Relaxed surfaces of NiNb2O6 (Pbcn)

Miller indices refer to the conventional cell with roughly a = 14.0 Å, b = 5.7 Å, c = 5.0 Å. A slab's termination, or an adsorbate's site, needn't be the most stable one. Unless it was free, the lattice is the bulk crystal's, which may come from another functional.

A (010) slab with OH added as an adsorbate (1 H, 16 Nb, 8 Ni and 49 O atoms, net moment 15 μB), relaxed in r2SCAN with the first 45 atoms held:
74
Lattice="5.0137 0 0 0 14.0381 0 0 0 24.9223" pbc="T T F"
O 2.04 5.235 5.501
O 0.467 8.803 5.501
O 4.623 3.415 6.116
O 2.898 10.624 6.116
O 2.796 1.078 6.184
O 4.725 12.961 6.184
Ni 1.253 0 6.581
Nb 1.034 4.574 6.724
Nb 1.472 9.465 6.724
Nb 3.729 2.16 7.254
Nb 3.792 11.878 7.254
O 2.19 3.388 7.734
O 0.328 6.004 7.694
Ni 3.76 7.019 7.682
O 2.178 8.034 7.694
O 0.317 10.65 7.734
O 0.381 1.287 7.77
O 2.126 12.752 7.77
O 2.903 1.287 9.002
O 4.697 3.455 9.01
O 2.903 5.872 9.029
O 4.618 8.166 9.029
O 2.824 10.583 9.01
O 4.618 12.751 9.002
Ni 1.253 7.019 9.213
Nb 1.294 2.198 9.421
Nb 1.213 11.84 9.421
Nb 3.818 4.759 10.169
Nb 3.702 9.279 10.169
Ni 3.76 0 10.345
O 2.148 3.573 10.545
O 0.359 10.465 10.545
O 0.423 1.095 10.569
O 0.395 5.696 10.597
O 2.112 8.342 10.597
O 2.083 12.943 10.569
O 2.902 5.696 11.825
O 4.618 8.342 11.825
O 2.93 1.095 11.854
O 4.655 3.573 11.877
O 2.866 10.465 11.877
O 4.59 12.943 11.854
Ni 1.253 0 12.077
Nb 1.311 4.759 12.253
Nb 1.195 9.279 12.253
Nb 3.789 2.197 13.026
Nb 3.742 11.844 13.009
Ni 3.731 7.011 13.19
O 0.369 5.929 13.313
O 0.384 1.32 13.419
O 2.132 3.443 13.364
O 0.334 10.589 13.395
O 2.128 12.755 13.421
O 2.048 8.117 13.466
O 2.9 1.32 14.643
O 4.735 8.063 14.619
Ni 1.196 6.963 14.748
O 2.861 10.667 14.712
O 4.664 12.772 14.66
O 4.638 3.48 14.778
O 2.795 6.015 14.788
Nb 1.263 2.299 15.172
Nb 1.337 11.948 15.172
Nb 4.061 9.491 15.674
Ni 3.835 0.097 15.833
Nb 3.848 4.87 15.88
O 0.351 5.947 15.972
O 2.185 3.55 16.143
O 2.275 13.018 16.235
O 0.341 1.184 16.262
O 0.465 10.627 16.282
O 3.16 8.822 16.964
O 3.792 4.786 17.771
H 3.044 4.338 18.182

A (010) slab (16 Nb, 8 Ni and 48 O atoms, net moment 16 μB), relaxed in r2SCAN with the first 45 atoms held:
72
Lattice="5.0137 0 0 0 14.0381 0 0 0 24.9223" pbc="T T F"
O 2.04 5.235 5.501
O 0.467 8.803 5.501
O 4.623 3.415 6.116
O 2.898 10.624 6.116
O 2.796 1.078 6.184
O 4.725 12.961 6.184
Ni 1.253 0 6.581
Nb 1.034 4.574 6.724
Nb 1.472 9.465 6.724
Nb 3.729 2.16 7.254
Nb 3.792 11.878 7.254
O 2.19 3.388 7.734
O 0.328 6.004 7.694
Ni 3.76 7.019 7.682
O 2.178 8.034 7.694
O 0.317 10.65 7.734
O 0.381 1.287 7.77
O 2.126 12.752 7.77
O 2.903 1.287 9.002
O 4.697 3.455 9.01
O 2.903 5.872 9.029
O 4.618 8.166 9.029
O 2.824 10.583 9.01
O 4.618 12.751 9.002
Ni 1.253 7.019 9.213
Nb 1.294 2.198 9.421
Nb 1.213 11.84 9.421
Nb 3.818 4.759 10.169
Nb 3.702 9.279 10.169
Ni 3.76 0 10.345
O 2.148 3.573 10.545
O 0.359 10.465 10.545
O 0.423 1.095 10.569
O 0.395 5.696 10.597
O 2.112 8.342 10.597
O 2.083 12.943 10.569
O 2.902 5.696 11.825
O 4.618 8.342 11.825
O 2.93 1.095 11.854
O 4.655 3.573 11.877
O 2.866 10.465 11.877
O 4.59 12.943 11.854
Ni 1.253 0 12.077
Nb 1.311 4.759 12.253
Nb 1.195 9.279 12.253
Nb 3.854 2.17 12.984
Nb 3.739 11.827 13.003
Ni 3.687 7.072 13.183
O 0.453 1.297 13.43
O 2.23 3.451 13.406
O 0.309 5.846 13.354
O 1.997 8.144 13.43
O 0.325 10.599 13.415
O 2.135 12.761 13.421
O 4.763 3.406 14.623
O 2.736 5.968 14.615
O 2.952 1.308 14.656
O 4.581 8.054 14.726
O 2.844 10.673 14.704
O 4.667 12.781 14.656
Ni 1.043 6.859 14.872
Nb 1.342 2.252 15.16
Nb 1.326 11.926 15.172
Nb 3.7 4.709 15.525
Nb 4.002 9.507 15.736
Ni 3.841 0.045 15.847
O 0.372 1.181 16.214
O 2.276 13.011 16.235
O 2.332 3.518 16.262
O 4.988 5.647 16.312
O 0.45 10.649 16.297
O 3.072 8.894 17.039

A (010) slab (16 Nb, 8 Ni and 48 O atoms, net moment 16 μB), relaxed in HSE06+D4 with the first 45 atoms held:
72
Lattice="5.0137 0 0 0 14.0381 0 0 0 24.9223" pbc="T T F"
O 2.04 5.235 5.501
O 0.467 8.803 5.501
O 4.623 3.415 6.116
O 2.898 10.624 6.116
O 2.796 1.078 6.184
O 4.725 12.961 6.184
Ni 1.253 0 6.581
Nb 1.034 4.574 6.724
Nb 1.472 9.465 6.724
Nb 3.729 2.16 7.254
Nb 3.792 11.878 7.254
O 2.19 3.388 7.734
O 0.328 6.004 7.694
Ni 3.76 7.019 7.682
O 2.178 8.034 7.694
O 0.317 10.65 7.734
O 0.381 1.287 7.77
O 2.126 12.752 7.77
O 2.903 1.287 9.002
O 4.697 3.455 9.01
O 2.903 5.872 9.029
O 4.618 8.166 9.029
O 2.824 10.583 9.01
O 4.618 12.751 9.002
Ni 1.253 7.019 9.213
Nb 1.294 2.198 9.421
Nb 1.213 11.84 9.421
Nb 3.818 4.759 10.169
Nb 3.702 9.279 10.169
Ni 3.76 0 10.345
O 2.148 3.573 10.545
O 0.359 10.465 10.545
O 0.423 1.095 10.569
O 0.395 5.696 10.597
O 2.112 8.342 10.597
O 2.083 12.943 10.569
O 2.902 5.696 11.825
O 4.618 8.342 11.825
O 2.93 1.095 11.854
O 4.655 3.573 11.877
O 2.866 10.465 11.877
O 4.59 12.943 11.854
Ni 1.253 0 12.077
Nb 1.311 4.759 12.253
Nb 1.195 9.279 12.253
Nb 3.838 2.179 12.963
Nb 3.751 11.822 12.98
Ni 3.687 7.078 13.177
O 0.424 1.317 13.413
O 2.22 3.452 13.379
O 0.342 5.83 13.352
O 1.978 8.166 13.431
O 0.329 10.595 13.383
O 2.158 12.741 13.403
O 2.927 1.324 14.615
O 4.744 3.406 14.602
O 2.741 5.953 14.643
O 4.687 12.761 14.616
O 2.862 10.676 14.679
O 4.586 8.055 14.767
Ni 1.048 6.853 14.889
Nb 1.321 2.251 15.117
Nb 1.341 11.919 15.128
Nb 3.681 4.677 15.529
Nb 4.013 9.528 15.724
Ni 3.836 0.041 15.782
O 0.377 1.189 16.172
O 2.306 3.494 16.226
O 0.469 10.652 16.245
O 2.26 13.002 16.189
O 4.946 5.586 16.343
O 3.101 8.959 17.041

A (010) slab with OH added as an adsorbate (1 H, 16 Nb, 8 Ni and 49 O atoms, net moment 15 μB), relaxed in HSE06+D4 with the first 45 atoms held:
74
Lattice="5.0137 0 0 0 14.0381 0 0 0 24.9223" pbc="T T F"
O 2.04 5.235 5.501
O 0.467 8.803 5.501
O 4.623 3.415 6.116
O 2.898 10.624 6.116
O 2.796 1.078 6.184
O 4.725 12.961 6.184
Ni 1.253 0 6.581
Nb 1.034 4.574 6.724
Nb 1.472 9.465 6.724
Nb 3.729 2.16 7.254
Nb 3.792 11.878 7.254
O 2.19 3.388 7.734
O 0.328 6.004 7.694
Ni 3.76 7.019 7.682
O 2.178 8.034 7.694
O 0.317 10.65 7.734
O 0.381 1.287 7.77
O 2.126 12.752 7.77
O 2.903 1.287 9.002
O 4.697 3.455 9.01
O 2.903 5.872 9.029
O 4.618 8.166 9.029
O 2.824 10.583 9.01
O 4.618 12.751 9.002
Ni 1.253 7.019 9.213
Nb 1.294 2.198 9.421
Nb 1.213 11.84 9.421
Nb 3.818 4.759 10.169
Nb 3.702 9.279 10.169
Ni 3.76 0 10.345
O 2.148 3.573 10.545
O 0.359 10.465 10.545
O 0.423 1.095 10.569
O 0.395 5.696 10.597
O 2.112 8.342 10.597
O 2.083 12.943 10.569
O 2.902 5.696 11.825
O 4.618 8.342 11.825
O 2.93 1.095 11.854
O 4.655 3.573 11.877
O 2.866 10.465 11.877
O 4.59 12.943 11.854
Ni 1.253 0 12.077
Nb 1.311 4.759 12.253
Nb 1.195 9.279 12.253
Nb 3.686 2.255 13.026
Nb 3.752 11.827 13
Ni 3.873 7.03 13.133
O 0.253 1.347 13.444
O 2.088 3.478 13.441
O 0.5 5.907 13.378
O 2.077 8.163 13.413
O 0.325 10.546 13.391
O 2.148 12.691 13.431
O 2.997 6.051 14.527
O 2.719 1.297 14.611
O 4.663 12.698 14.625
O 2.877 10.607 14.693
O 4.46 3.409 14.814
Ni 1.461 6.958 14.76
O 4.901 7.967 14.834
Nb 1.324 11.833 15.147
Nb 1.029 2.147 15.177
Nb 4.075 9.42 15.682
Ni 3.676 14.029 15.741
Nb 3.201 4.621 15.822
O 0.199 1.02 16.243
O 2.176 12.921 16.231
O 1.493 5.944 16.261
O 0.444 10.589 16.279
O 1.948 3.287 16.356
H 0.637 5.687 16.68
O 3.135 8.807 16.949
O 4.201 5.084 17.122

A (010) slab (16 Nb, 8 Ni and 48 O atoms, net moment 16 μB), relaxed in r2SCAN+rVV10+U:
72
Lattice="5.0075 0 0 0 14.0401 0 0 0 24.9245" pbc="T T F"
O 2.163 5.325 6.887
O 0.34 8.715 6.887
O 2.812 1.099 7.437
O 4.678 3.426 7.379
O 2.834 10.614 7.379
O 4.7 12.941 7.437
Ni 1.252 0 7.832
Nb 1.084 4.595 8.018
Nb 1.42 9.445 8.018
Nb 3.753 2.176 8.508
Nb 3.759 11.864 8.508
Ni 3.756 7.02 8.88
O 0.39 1.287 9.036
O 2.215 3.391 9.013
O 0.331 5.987 8.982
O 2.173 8.053 8.982
O 0.289 10.649 9.013
O 2.114 12.753 9.036
O 2.909 1.288 10.243
O 4.602 12.752 10.243
O 4.712 3.455 10.262
O 2.907 5.861 10.267
O 4.605 8.179 10.267
O 2.799 10.585 10.262
Ni 1.252 7.02 10.493
Nb 1.308 2.196 10.683
Nb 1.196 11.844 10.683
Nb 3.817 4.76 11.411
Nb 3.694 9.281 11.411
Ni 3.756 0 11.583
O 0.429 1.105 11.828
O 2.163 3.571 11.802
O 0.34 10.469 11.802
O 2.075 12.935 11.828
O 0.397 5.696 11.866
O 2.107 8.344 11.866
O 2.932 1.105 13.097
O 4.667 3.571 13.122
O 2.901 5.696 13.059
O 4.61 8.344 13.059
O 2.844 10.469 13.122
O 4.579 12.935 13.097
Ni 1.252 0 13.342
Nb 1.313 4.76 13.513
Nb 1.191 9.281 13.513
Nb 3.811 2.196 14.241
Nb 3.7 11.844 14.241
Ni 3.756 7.02 14.431
O 0.405 1.288 14.681
O 2.208 3.455 14.663
O 0.403 5.861 14.658
O 2.101 8.179 14.658
O 0.296 10.585 14.663
O 2.098 12.752 14.681
O 2.894 1.287 15.888
O 4.719 3.391 15.912
O 2.835 5.987 15.942
O 4.676 8.053 15.942
O 2.792 10.649 15.912
O 4.617 12.753 15.888
Ni 1.252 7.02 16.044
Nb 1.249 2.176 16.416
Nb 1.255 11.864 16.416
Nb 3.588 4.595 16.907
Nb 3.924 9.445 16.907
Ni 3.756 0 17.093
O 0.308 1.099 17.488
O 2.174 3.426 17.546
O 0.33 10.614 17.546
O 2.196 12.941 17.488
O 4.667 5.325 18.037
O 2.844 8.715 18.037

A (211) slab (32 Nb, 16 Ni and 96 O atoms, net moment 32 μB), relaxed in r2SCAN+rVV10+U:
144
Lattice="7.571 0 0 -0.947 15.9232 0 0 0 29.0954" pbc="T T F"
O 3.209 10.14 7.397
O 3.637 7.322 7.798
O 0.496 9.332 7.857
O 2.636 4.93 7.984
Nb 2.413 8.724 8.204
Ni 4.559 11.127 8.326
O -0.202 4.28 8.364
O 0.916 7.04 8.61
O 0.403 1.515 8.893
Nb 4.191 5.714 8.881
Nb 6.86 8.416 8.948
O 6.04 12.164 8.986
Nb 1.129 5.188 9.088
O 5.388 9.524 9.081
Ni 6.444 2.771 9.242
O 4.77 3.968 9.234
O 5.872 15.009 9.166
O 5.876 6.726 9.264
O 5.101 1.299 9.571
O 3.062 14.354 9.64
O 3.526 11.631 9.909
Nb 0.863 0.159 9.965
Ni 3.517 2.487 9.967
O 2.631 9.065 9.989
Nb 4.463 15.512 10.232
O 1.893 3.723 10.346
O 3.124 6.133 10.329
O 0.49 13.928 10.27
O 2.528 0.843 10.547
Nb 2.244 12.815 10.513
O 0.832 11.464 10.628
Nb 6.621 12.544 10.614
O -0.188 8.518 10.744
Ni 4.317 9.905 10.852
O 0.361 5.73 11.021
O 6.899 3.28 11.24
O 7.214 0.395 11.334
O 5.227 13.68 11.43
Ni 1.375 9.629 11.507
O 4.805 7.983 11.609
Nb 6.573 6.888 11.671
O 5.912 10.997 11.665
O 4.131 2.684 11.849
O 5.253 5.464 11.938
Nb 1.154 3.869 12.109
Nb 3.397 6.814 12.209
O 3.751 15.659 12.153
O 2.554 13.175 12.314
O 3.042 10.368 12.374
Ni 3.144 1.014 12.506
Nb 5.549 3.579 12.529
O 1.957 7.867 12.46
O 1.492 2.222 12.757
O 2.545 5.044 12.814
O -0.152 12.703 12.979
O 0.901 15.46 12.989
Ni 0.186 0.721 13.22
Nb 4.429 14.178 13.233
O 0.392 9.877 13.283
O 6.922 7.316 13.379
O 6.177 1.986 13.606
O -0.189 4.432 13.557
Nb 6.541 10.967 13.594
Nb 1.201 13.845 13.743
O 4.68 12.231 13.821
O 5.86 15.011 13.957
O 4.03 6.752 14.063
O 5.162 9.693 14.076
Nb 3.387 10.771 14.113
Ni 1.01 8.14 14.223
O 4.675 4.006 14.359
O 3.024 14.424 14.531
O 3.6 1.499 14.565
O 1.949 11.918 14.736
Ni 5.614 7.784 14.873
Nb 3.237 5.153 14.982
O 1.462 6.23 15.019
O 2.594 9.171 15.032
O 0.764 0.912 15.139
O 1.944 3.692 15.274
Nb 5.423 2.078 15.352
Nb 0.083 4.956 15.502
O 6.813 11.491 15.538
O 0.447 13.937 15.49
O -0.298 8.607 15.717
O 6.232 6.046 15.812
Nb 2.195 1.745 15.862
Ni 6.438 15.202 15.875
O 5.723 0.463 16.107
O 6.776 3.221 16.116
O 4.079 10.879 16.281
O 5.132 13.701 16.338
O 4.667 8.056 16.636
Nb 1.075 12.344 16.566
Ni 3.48 14.91 16.589
O 3.582 5.556 16.722
O 4.07 2.748 16.782
O 2.873 0.264 16.942
Nb 3.227 9.11 16.886
Nb 5.47 12.054 16.986
O 1.371 10.459 17.157
O 2.493 13.24 17.246
O 0.712 4.926 17.43
Nb 0.051 9.035 17.424
O 1.819 7.94 17.486
Ni 5.25 6.294 17.589
O 1.397 2.243 17.666
O -0.59 15.528 17.761
O -0.275 12.643 17.855
O 6.263 10.193 18.075
Ni 2.307 6.019 18.243
O 6.812 7.405 18.351
Nb 0.003 3.379 18.482
O 5.792 4.459 18.467
O 4.096 15.08 18.549
Nb 4.38 3.108 18.583
O 4.731 12.2 18.749
O 6.134 1.995 18.825
O 3.5 9.79 18.766
Nb 2.161 0.412 18.863
O 3.993 6.858 19.107
Ni 3.107 13.436 19.128
Nb 5.761 15.764 19.13
O 3.098 4.292 19.186
O 3.562 1.569 19.456
O 1.523 14.624 19.524
O 0.748 9.197 19.832
O 0.752 0.914 19.93
O 1.854 11.955 19.862
Ni 0.18 13.152 19.854
O 1.236 6.399 20.014
Nb 5.495 10.735 20.008
O 0.584 3.759 20.11
Nb -0.236 7.507 20.147
Nb 2.433 10.21 20.215
O 6.221 14.408 20.202
O 5.708 8.883 20.485
O 6.826 11.643 20.731
Ni 2.065 4.797 20.769
Nb 4.211 7.2 20.892
O 3.988 10.994 21.111
O 6.128 6.591 21.239
O 2.987 8.601 21.297
O 3.415 5.783 21.698

A (011) slab (24 Nb, 12 Ni and 72 O atoms, net moment 24 μB), relaxed in r2SCAN+rVV10+U:
108
Lattice="7.571 0 0 0 14.0401 0 0 0 27.7273" pbc="T T F"
O 6.308 1.31 7.454
Ni 0.093 0.015 7.802
O 1.543 12.782 7.897
O 3.551 1.794 8.306
O 3.818 11.105 8.438
O 6.479 12.76 8.623
Nb 5.486 2.145 8.836
O 6.657 3.564 9.131
O 0.951 5.784 9.207
Nb 2.151 11.788 9.235
O 0.902 1.016 9.287
O 0.861 10.354 9.376
Nb 5.162 11.925 9.493
Nb 2.354 2.092 9.725
Ni 2.348 6.966 9.682
O 3.801 8.194 9.768
O 4.001 3.461 10.001
O 3.755 13.085 9.957
O 5.789 10.253 10.224
O 5.757 1.039 10.293
O 5.732 5.69 10.339
Nb 7.567 4.856 10.425
Ni 7.443 0.037 10.742
O 1.38 3.409 10.78
Nb 0.023 9.364 10.84
O 1.313 8.086 10.898
O 1.349 12.668 10.866
O 3.003 5.917 11.201
Nb 4.328 9.08 11.218
O 3.101 10.692 11.159
O 2.883 1.281 11.321
Nb 4.448 4.773 11.273
Ni 4.464 0.066 11.525
O 6.043 12.705 11.534
O 6.144 8.245 11.572
O 6.098 3.566 11.911
O 0.261 5.829 12.017
O 0.293 10.554 12.221
O 0.299 1.342 12.274
Ni 1.92 6.912 12.542
Nb 2.128 11.865 12.517
O 3.524 8.304 12.724
O 3.439 3.604 12.846
Nb 2.019 2.324 12.857
O 3.489 12.976 12.886
O 5.129 10.416 13.048
O 5.082 1.046 13.139
O 4.981 5.719 13.129
Ni 6.598 6.974 13.149
Nb 6.43 2.264 13.206
Nb 6.433 11.822 13.197
O 0.679 12.709 13.528
O 0.662 8.131 13.595
O 0.693 3.436 13.777
O 2.384 10.456 13.95
O 2.414 1.111 14.132
O 2.397 5.689 14.199
Nb 4.215 4.802 14.53
Nb 4.217 9.285 14.521
O 5.566 8.066 14.588
O 5.666 12.739 14.598
Ni 4.05 13.994 14.578
O 5.519 3.396 14.68
O 7.158 5.956 14.841
Nb 1.057 9.344 14.871
O 7.208 10.624 14.881
O 7.124 1.284 15.003
Nb 0.948 4.845 15.211
Ni 1.157 13.932 15.185
O 2.783 3.534 15.506
O 2.778 8.362 15.453
O 2.816 12.849 15.71
O 4.549 10.586 15.816
O 4.503 1.225 16.155
O 4.605 5.685 16.193
Ni 6.184 7.086 16.203
O 0.194 8.302 16.406
Nb 6.32 2.06 16.509
Nb 6.199 11.793 16.454
O 0.073 12.937 16.527
O 7.547 3.672 16.568
O 1.764 1.066 16.829
Nb 3.054 2.344 16.887
O 1.728 5.648 16.861
O 1.697 10.429 16.947
Ni 3.205 7.057 16.985
Nb 3.081 11.876 17.302
O 4.89 8.059 17.434
O 4.915 12.71 17.388
O 4.859 3.233 17.503
O 6.647 10.482 17.727
O 6.893 6.065 17.771
O 6.847 1.174 17.959
Nb 0.722 9.113 18.002
Ni 0.729 13.986 18.045
Nb 5.485 4.905 18.234
O 2.216 3.334 18.352
O 2.174 8.036 18.441
Nb 0.926 4.768 18.492
O 2.125 12.804 18.52
O 3.99 10.584 18.596
Nb 5.161 9.165 18.891
O 4.168 5.74 19.104
O 6.83 4.085 19.289
O 7.097 8.814 19.421
O 1.534 5.761 19.83
Ni 2.983 7.035 19.925
O 4.34 8.33 20.274

A (310) slab (24 Nb, 12 Ni and 72 O atoms, net moment 24 μB), relaxed in r2SCAN+rVV10+U:
108
Lattice="5.0075 0 0 0 22.0755 0 0 0 26.6935" pbc="T T F"
O 3.178 2.038 7.199
O 4.333 13.076 7.199
O 0.396 3.167 8.592
O 0.126 10.506 8.603
O 2.108 14.205 8.592
O 2.378 21.544 8.603
Nb 3.755 2.201 8.78
Nb 3.756 13.239 8.78
O 4.479 7.718 9.159
O 3.032 18.756 9.159
O 4.691 0.435 9.252
O 2.939 4.126 9.268
O 2.82 11.473 9.252
O 4.572 15.164 9.268
Ni 3.806 5.873 9.427
Ni 3.705 16.91 9.427
Nb 3.89 9.471 9.458
Nb 3.621 20.509 9.458
O 2.013 9.157 9.963
O 0.491 20.195 9.963
O 2.15 1.75 10.069
O 0.569 5.514 10.114
O 0.353 12.787 10.069
O 1.935 16.552 10.114
Nb 1.261 3.796 10.182
Nb 1.242 14.834 10.182
Nb 1.25 0.054 10.322
Nb 1.254 11.092 10.322
Ni 1.179 7.395 10.4
Ni 1.325 18.433 10.4
O 4.677 2.837 11.042
O 2.911 6.533 11.023
O 2.835 13.875 11.042
O 4.6 17.571 11.023
O 4.623 10.002 11.083
O 2.888 21.039 11.083
O 0.463 0.135 11.984
O 2.099 3.823 12.035
O 2.041 11.173 11.984
O 0.404 14.861 12.035
O 0.356 7.534 12.21
O 2.148 18.572 12.21
Nb 3.729 2.801 12.685
Nb 3.727 6.67 12.684
Nb 3.782 13.839 12.685
Nb 3.784 17.708 12.684
O 2.941 1.176 12.838
O 4.57 12.214 12.838
O 4.587 4.929 12.924
Ni 3.718 10.36 12.891
O 2.924 15.967 12.924
Ni 3.794 21.398 12.891
O 2.85 8.484 12.973
O 4.662 19.521 12.973
O 0.346 2.554 13.72
O 2.158 13.592 13.72
Ni 1.214 0.677 13.803
O 2.083 6.108 13.77
Ni 1.29 11.715 13.803
O 0.421 17.146 13.77
O 0.438 9.862 13.856
O 2.066 20.899 13.856
Nb 1.223 4.368 14.01
Nb 1.225 8.237 14.008
Nb 1.28 15.405 14.01
Nb 1.279 19.274 14.008
O 2.86 3.503 14.483
O 4.651 14.541 14.483
O 4.603 7.215 14.658
O 2.966 10.903 14.71
O 2.908 18.253 14.658
O 4.545 21.94 14.71
O 2.119 1.036 15.61
O 0.385 12.074 15.61
O 0.407 4.504 15.67
O 2.173 8.201 15.651
O 2.096 15.542 15.67
O 0.331 19.238 15.651
Ni 3.683 3.642 16.294
Ni 3.829 14.68 16.294
Nb 3.754 10.984 16.372
Nb 3.758 22.022 16.372
Nb 3.765 7.242 16.511
Nb 3.746 18.279 16.511
O 3.072 5.523 16.58
O 4.654 9.288 16.625
O 4.439 16.561 16.58
O 2.857 20.326 16.625
O 4.517 1.881 16.73
O 2.994 12.919 16.73
Nb 1.386 1.567 17.235
Nb 1.118 12.604 17.235
Ni 1.302 5.165 17.267
Ni 1.202 16.203 17.267
O 0.436 6.912 17.426
O 2.187 10.603 17.442
O 2.068 17.95 17.426
O 0.316 21.641 17.442
O 1.975 3.32 17.535
O 0.528 14.358 17.535
Nb 1.252 8.837 17.914
Nb 1.252 19.874 17.914
O 2.63 0.532 18.091
O 2.899 7.871 18.101
O 4.881 11.569 18.091
O 4.612 18.909 18.101
O 0.675 9 19.494
O 1.829 20.037 19.494

A (100) slab (8 Nb, 4 Ni and 24 O atoms, net moment 8 μB), relaxed in r2SCAN+rVV10+U:
36
Lattice="5.0075 0 0 0 5.6784 0 0 0 28.9833" pbc="T T F"
O 4.06 1.571 7.348
O 1.556 4.107 7.348
Nb 4.097 1.545 9.031
Nb 1.593 4.133 9.031
O 2.73 0.235 9.648
O 0.778 2.417 9.641
O 3.281 3.262 9.641
O 0.227 5.443 9.648
Ni 1.318 0.932 10.936
Ni 3.822 4.747 10.936
O 4.529 0.701 12.003
O 2.025 4.977 12.003
O 2.134 2.222 12.316
O 4.638 3.456 12.316
Nb 3.762 1.806 13.213
Nb 1.258 3.873 13.213
O 0.391 2.154 14.422
O 2.894 3.524 14.422
O 2.894 0.685 14.562
O 0.391 4.993 14.562
Nb 1.258 1.034 15.771
Nb 3.762 4.645 15.771
O 4.638 0.617 16.667
O 2.134 5.062 16.667
O 2.025 2.138 16.98
O 4.529 3.541 16.98
Ni 3.822 1.908 18.048
Ni 1.318 3.771 18.048
O 3.281 0.423 19.342
O 0.227 2.604 19.336
O 2.73 3.074 19.336
O 0.778 5.256 19.342
Nb 1.593 1.294 19.952
Nb 4.097 4.385 19.952
O 1.556 1.268 21.635
O 4.06 4.411 21.635

A (010) slab (24 Nb, 12 Ni and 72 O atoms, net moment 24 μB), relaxed in r2SCAN+rVV10+U with the first 50 atoms held:
108
Lattice="5.0075 0 0 0 14.0401 0 0 0 30.6029" pbc="T T F"
Ni 3.756 0 11.582
O 0.443 1.106 11.813
O 2.138 3.592 11.769
O 0.366 10.448 11.769
O 2.061 12.934 11.813
O 0.403 5.702 11.856
O 2.101 8.338 11.856
O 2.947 1.106 13.111
O 2.906 5.702 13.068
O 4.605 8.338 13.068
O 4.565 12.934 13.111
O 4.642 3.592 13.156
O 2.869 10.448 13.156
Ni 1.252 0 13.343
Nb 1.282 4.792 13.503
Nb 1.221 9.248 13.503
Nb 3.786 2.228 14.261
Nb 3.725 11.812 14.261
Ni 3.756 7.02 14.421
O 2.138 3.428 14.608
O 0.366 10.612 14.608
O 0.403 1.318 14.695
O 0.443 5.914 14.652
O 2.061 8.126 14.652
O 2.101 12.722 14.695
O 2.906 1.318 15.908
O 4.605 12.722 15.908
O 4.642 3.428 15.995
O 2.947 5.914 15.951
O 4.565 8.126 15.951
O 2.869 10.612 15.995
Ni 1.252 7.02 16.182
Nb 1.282 2.228 16.342
Nb 1.221 11.812 16.342
Nb 3.786 4.792 17.1
Nb 3.725 9.248 17.1
Ni 3.756 0 17.26
O 2.138 3.592 17.447
O 0.366 10.448 17.447
O 0.443 1.106 17.492
O 0.403 5.702 17.534
O 2.101 8.338 17.534
O 2.061 12.934 17.492
O 2.906 5.702 18.747
O 4.605 8.338 18.747
O 2.947 1.106 18.79
O 4.642 3.592 18.834
O 2.869 10.448 18.834
O 4.565 12.934 18.79
Ni 1.252 0 19.021
O 2.14 5.313 6.846
O 0.363 8.727 6.846
O 2.81 1.095 7.429
O 4.66 3.428 7.368
O 2.851 10.612 7.368
O 4.702 12.945 7.429
Ni 1.252 0 7.825
Nb 1.073 4.595 7.992
Nb 1.431 9.446 7.992
Nb 3.744 2.175 8.502
Nb 3.767 11.865 8.502
Ni 3.756 7.02 8.873
O 0.387 1.294 9.022
O 2.204 3.394 8.991
O 0.333 5.991 8.963
O 2.171 8.049 8.963
O 0.3 10.646 8.991
O 2.117 12.746 9.022
O 2.909 1.293 10.239
O 4.602 12.747 10.239
O 4.694 3.46 10.268
O 2.91 5.868 10.261
O 4.602 8.172 10.261
O 2.818 10.58 10.268
Ni 1.252 7.02 10.478
Nb 1.303 2.206 10.665
Nb 1.201 11.834 10.665
Nb 3.801 4.767 11.416
Nb 3.71 9.273 11.416
Nb 1.298 4.767 19.187
Nb 1.206 9.273 19.187
Nb 3.806 2.206 19.938
Nb 3.705 11.834 19.938
Ni 3.756 7.02 20.125
O 2.19 3.46 20.335
O 0.406 5.868 20.342
O 2.098 8.172 20.342
O 0.314 10.58 20.335
O 0.405 1.293 20.364
O 2.098 12.747 20.364
O 2.891 1.294 21.58
O 4.708 3.394 21.612
O 2.837 5.991 21.64
O 4.675 8.049 21.64
O 2.803 10.646 21.612
O 4.621 12.746 21.58
Ni 1.252 7.02 21.73
Nb 1.24 2.175 22.101
Nb 1.263 11.865 22.101
Nb 3.576 4.595 22.611
Nb 3.935 9.446 22.611
Ni 3.756 0 22.778
O 0.306 1.095 23.174
O 2.156 3.428 23.235
O 0.347 10.612 23.235
O 2.198 12.945 23.174
O 4.644 5.313 23.757
O 2.867 8.727 23.757
